Relaxed crystal structures

TaCo4Ga3 (Pmmn), relaxed in r2SCAN:
{"group": "Pmmn", "origin": 1, "cell": {"a": 5.819, "b": 4.122, "c": 8.21}, "sites": [["Ta", "2a", 0, 0, 0.1294], ["Ga", "2b", 0, 0.5, 0.8754], ["Co", "4f", 0.2473, 0, 0.8716], ["Ga", "2b", 0, 0.5, 0.374], ["Ga", "2a", 0, 0, 0.6227], ["Co", "4f", 0.2517, 0, 0.3779]]}
